Relaxed crystal structures

Ba3TaO4(AsO4) (R3m), relaxed in r2SCAN:
{"group": "R3m", "cell": {"a": 5.937, "c": 21.303}, "sites": [["Ba", "3a", 0, 0, 0.1995], ["Ba", "3a", 0, 0, 0.7945], ["Ba", "3a", 0, 0, -0.0038], ["Ta", "3a", 0, 0, 0.4036], ["As", "3a", 0, 0, 0.5907], ["O", "3a", 0, 0, 0.3179], ["O", "3a", 0, 0, 0.6704], ["O", "9b", 0.1559, 0.8441, 0.5636], ["O", "9b", 0.8303, 0.1697, 0.4322]]}

Ba3GeWO8 (R3m), relaxed in r2SCAN:
{"group": "R3m", "cell": {"a": 5.904, "c": 21.343}, "sites": [["Ba", "3a", 0, 0, 0.197], ["Ba", "3a", 0, 0, 0.7928], ["Ba", "3a", 0, 0, -0.0189], ["W", "3a", 0, 0, 0.3989], ["Ge", "3a", 0, 0, 0.5857], ["O", "3a", 0, 0, 0.3164], ["O", "3a", 0, 0, 0.6684], ["O", "9b", 0.1613, 0.8387, 0.5555], ["O", "9b", 0.835, 0.165, 0.4256]]}

BaLu2Ge2O8 (R-3), relaxed in r2SCAN:
{"group": "R-3", "cell": {"a": 5.485, "c": 19.08}, "sites": [["Lu", "6c", 0, 0, 0.2026], ["Ba", "3a", 0, 0, 0], ["Ge", "6c", 0, 0, 0.4122], ["O", "6c", 0, 0, 0.3211], ["O", "18f", 0.2708, 0.9386, 0.5564]]}
